Relaxed point defects in TeS4Cd5 (I-4)

Each is one defect in a periodic cell, named by the atoms that it adds and removes. Nearby atoms may have rearranged, and its site needn't be the most stable one. Unless it was free, the lattice is the bulk crystal's, which may come from another functional.

One Cd vacancy (Cd24S20Te5, charge -2), loosely relaxed in r2SCAN+rVV10:
49
Lattice="0 9.4469 -5.9815 9.4469 0 -5.9815 -4.7234 -4.7234 -8.9723" pbc="T T T"
S 1.844 3.772 -17.925
Cd 3.78 2.876 -16.488
Cd 5.669 6.581 -16.473
Cd 0.005 4.728 -16.443
S 2.918 0.929 -14.978
S -0.938 2.889 -14.935
Te 5.058 4.554 -14.725
Cd 1.062 1.994 -13.607
Cd 4.758 0.042 -13.386
Cd 2.901 5.667 -13.446
Cd 2.724 -3.722 -13.315
Cd -2.731 3.704 -13.277
S 5.663 1.936 -12.055
S 7.524 5.554 -12.072
Te -0.027 0.003 -11.957
S -3.804 1.822 -11.952
S 1.855 3.809 -12.003
S -1.84 5.686 -11.969
S 3.8 7.591 -11.956
S 3.799 -1.874 -11.94
Cd 3.734 2.661 -10.675
Cd 5.834 6.693 -10.66
Cd -3.708 -2.678 -10.638
Cd -0.006 4.658 -10.471
Cd 7.321 1.068 -10.415
Cd 2.008 -1.026 -10.326
Cd -1.988 1.149 -10.244
S -2.883 -0.914 -8.993
S 6.561 -0.934 -9.005
S 2.869 0.94 -8.96
S 8.499 2.888 -9.004
Te 4.692 4.724 -8.986
S 0.919 6.563 -8.979
S 0.967 -2.904 -8.946
S -1.022 3.008 -8.906
Cd 0.928 2.066 -7.704
Cd -1.018 -1.981 -7.613
Cd -1.086 7.359 -7.587
Cd 4.728 -0.03 -7.493
Cd 6.728 3.716 -7.363
Cd 2.692 5.745 -7.331
Te 0.002 0.041 -5.98
S 5.661 1.831 -5.986
S 1.801 3.789 -5.981
Cd 3.68 2.725 -4.659
Cd -0.118 4.794 -4.559
Cd 1.995 -1.045 -4.37
S 2.891 0.931 -3.007
Te 0.01 0.002 -0.036
